Relaxed point defects in Zn2GaO2N (Cmc21)

Each is one defect in a periodic cell, named by the atoms that it adds and removes. Nearby atoms may have rearranged, and its site needn't be the most stable one. Unless it was free, the lattice is the bulk crystal's, which may come from another functional.

One interstitial Ag atom (AgGa12N12O24Zn24, charge +1), loosely relaxed in r2SCAN:
73
Lattice="-9.6069 0 0 -4.8034 8.3851 0 0 0 -10.4584" pbc="T T T"
Zn -8.053 6.558 -10.45
Zn -6.341 3.749 -10.447
O -6.344 1.831 -9.875
O -3.262 1.822 -9.9
O -8.061 4.627 -9.894
O -12.868 7.423 -9.871
O -6.333 7.416 -9.875
N -9.594 1.962 -9.785
N -4.772 4.694 -9.754
N -9.62 7.5 -9.753
Ag -11.331 3.625 -8.802
Ga -9.559 1.896 -7.859
Zn -6.338 1.852 -7.862
Zn -8.092 4.63 -7.87
Ga -4.8 4.707 -7.863
Zn -12.871 7.428 -7.86
Zn -6.361 7.401 -7.861
Ga -9.617 7.524 -7.869
Zn -3.263 1.779 -7.823
O -1.52 0.942 -7.29
O -8.036 0.961 -7.28
O -6.369 3.765 -7.292
O -8.082 6.543 -7.284
N -4.803 6.462 -7.162
N -4.81 0.882 -7.146
N -9.607 3.66 -7.084
O -3.326 3.735 -7.098
O -11.169 6.723 -7.101
Zn -11.185 4.859 -6.807
Zn -8.003 0.925 -5.264
Ga -4.775 0.867 -5.266
Zn -1.532 0.91 -5.269
Zn -6.335 3.72 -5.284
Zn -8.028 6.528 -5.268
Ga -4.812 6.458 -5.28
Ga -9.514 3.596 -5.161
Zn -3.305 3.684 -5.038
Zn -11.154 6.699 -4.977
O -11.118 4.636 -4.714
O -8.012 4.622 -4.681
N -9.578 1.83 -4.572
O -6.32 1.816 -4.647
O -3.22 1.779 -4.641
O -12.91 7.423 -4.612
O -6.34 7.405 -4.646
N -4.843 4.726 -4.55
N -9.505 7.531 -4.512
Ga -9.556 1.844 -2.696
Zn -7.956 4.66 -2.675
Ga -4.832 4.729 -2.68
Zn -6.332 1.83 -2.619
Zn -3.217 1.769 -2.631
Zn -12.876 7.423 -2.588
Zn -6.335 7.414 -2.626
Ga -9.541 7.533 -2.632
Zn -11.12 4.638 -2.488
O -3.277 3.718 -2.216
N -9.485 3.619 -2.113
O -11.125 6.606 -2.145
O -8.026 0.939 -2.016
O -1.499 0.945 -2.034
O -6.314 3.741 -2.01
O -8.033 6.542 -2.011
N -4.782 0.882 -1.907
N -4.8 6.445 -1.905
Zn -3.402 3.715 -0.256
Ga -9.476 3.657 -0.245
O -11.147 4.674 -0.194
Zn -11.159 6.612 -0.08
Zn -8.041 0.948 -0.003
Ga -4.811 0.859 -0.029
Zn -1.523 0.932 -0.023
Ga -4.795 6.447 -0.023

One interstitial Ag atom (AgGa12N12O24Zn24, charge +3), loosely relaxed in r2SCAN:
73
Lattice="-9.6069 0 0 -4.8034 8.3851 0 0 0 -10.4584" pbc="T T T"
Zn -8.05 6.581 -10.457
Zn -8.039 0.976 -10.45
O -6.37 1.847 -9.879
O -3.267 1.836 -9.886
O -8.049 4.646 -9.917
O -6.34 7.432 -9.871
O -12.895 7.472 -9.875
N -4.777 4.71 -9.777
N -9.626 7.515 -9.755
N -9.661 2.034 -9.744
Ag -11.245 3.336 -8.752
Zn -6.311 1.86 -7.863
Zn -8.056 4.618 -7.909
Ga -4.788 4.716 -7.895
Zn -12.86 7.396 -7.862
Zn -6.365 7.362 -7.854
Ga -9.609 7.512 -7.87
Zn -3.273 1.703 -7.785
Ga -9.489 1.793 -7.779
O -1.497 0.904 -7.268
O -6.342 3.762 -7.297
O -8.091 6.515 -7.284
O -7.97 0.919 -7.249
O -3.23 3.76 -7.208
N -4.791 6.452 -7.163
N -4.821 0.861 -7.125
N -9.57 3.619 -7.117
O -11.156 6.711 -7.116
Zn -11.122 4.867 -6.876
Zn -6.334 3.725 -5.286
Zn -8.043 6.531 -5.269
Ga -4.806 6.458 -5.283
Zn -7.987 0.915 -5.222
Ga -4.778 0.865 -5.244
Zn -1.544 0.887 -5.235
Ga -9.534 3.59 -5.15
Zn -3.286 3.683 -5.096
Zn -11.17 6.711 -5.012
O -11.121 4.636 -4.754
O -8.027 4.611 -4.714
N -9.582 1.825 -4.574
O -6.321 1.823 -4.636
O -3.222 1.793 -4.646
N -4.821 4.711 -4.572
O -12.916 7.422 -4.587
O -6.349 7.382 -4.646
N -9.524 7.524 -4.499
Ga -9.586 1.865 -2.692
Zn -7.972 4.68 -2.695
Ga -4.823 4.733 -2.691
Zn -3.236 1.803 -2.628
Zn -6.352 1.855 -2.622
Zn -11.146 4.671 -2.57
Zn -12.883 7.446 -2.566
Zn -6.354 7.419 -2.634
Ga -9.567 7.529 -2.62
O -3.263 3.745 -2.196
N -9.526 3.657 -2.13
O -11.145 6.602 -2.091
O -8.057 0.976 -1.975
O -1.518 0.953 -2.038
O -6.327 3.761 -2.043
O -8.048 6.551 -2.008
N -4.802 0.898 -1.911
N -4.813 6.457 -1.918
Ga -9.483 3.745 -0.273
Zn -3.368 3.762 -0.232
Ga -4.821 0.875 -0.034
Zn -1.555 0.918 -0.046
Zn -6.331 3.767 -0.031
O -11.151 4.677 -0.01
Ga -4.812 6.462 -0.034
Zn -11.18 6.618 -0.045

One interstitial Ag atom (AgGa12N12O24Zn24, charge +2, atomic moments summing to 0.9 μB), loosely relaxed in r2SCAN:
73
Lattice="-9.6069 0 0 -4.8034 8.3851 0 0 0 -10.4584" pbc="T T T"
Zn -8.024 0.952 -10.453
Zn -6.328 3.752 -10.455
Zn -8.047 6.565 -10.452
O -6.345 1.833 -9.874
O -3.252 1.824 -9.894
O -8.052 4.63 -9.904
O -12.869 7.437 -9.873
O -6.33 7.416 -9.873
N -9.605 1.979 -9.776
N -4.761 4.695 -9.758
N -9.62 7.498 -9.753
Ag -11.262 3.571 -8.799
Zn -6.321 1.853 -7.857
Zn -8.081 4.629 -7.88
Ga -4.797 4.707 -7.868
Zn -12.864 7.414 -7.855
Zn -6.359 7.389 -7.856
Ga -9.608 7.52 -7.866
Zn -3.256 1.768 -7.813
Ga -9.532 1.855 -7.834
O -8.011 0.947 -7.27
O -1.507 0.934 -7.284
O -6.367 3.763 -7.294
O -8.08 6.533 -7.283
N -4.797 6.457 -7.162
N -4.802 0.877 -7.141
N -9.607 3.649 -7.105
O -3.297 3.737 -7.131
O -11.16 6.719 -7.105
Zn -11.197 4.864 -6.808
Zn -7.995 0.924 -5.254
Ga -4.776 0.867 -5.26
Zn -1.539 0.903 -5.261
Zn -6.34 3.72 -5.285
Zn -8.034 6.53 -5.27
Ga -4.815 6.46 -5.279
Ga -9.536 3.595 -5.161
Zn -3.319 3.682 -5.047
Zn -11.163 6.712 -4.984
O -11.13 4.636 -4.721
O -8.034 4.613 -4.694
N -9.579 1.832 -4.575
O -6.321 1.819 -4.642
O -3.219 1.783 -4.643
N -4.849 4.725 -4.552
O -12.918 7.428 -4.601
O -6.347 7.402 -4.642
N -9.511 7.53 -4.508
Ga -9.576 1.836 -2.697
Zn -7.969 4.679 -2.687
Ga -4.838 4.732 -2.681
Zn -6.337 1.841 -2.62
Zn -3.228 1.776 -2.632
Zn -12.881 7.435 -2.581
Zn -6.341 7.414 -2.628
Ga -9.551 7.54 -2.631
Zn -11.142 4.656 -2.511
O -3.281 3.724 -2.209
N -9.504 3.628 -2.132
O -11.133 6.609 -2.131
O -1.509 0.946 -2.031
O -8.04 0.959 -1.996
O -6.334 3.751 -2.018
O -8.04 6.544 -2.012
N -4.791 0.889 -1.903
N -4.803 6.45 -1.907
Ga -9.457 3.674 -0.262
Zn -3.392 3.71 -0.248
O -11.141 4.664 -0.183
Zn -11.164 6.613 -0.071
Ga -4.806 0.861 -0.027
Zn -1.534 0.925 -0.022
Ga -4.795 6.448 -0.027
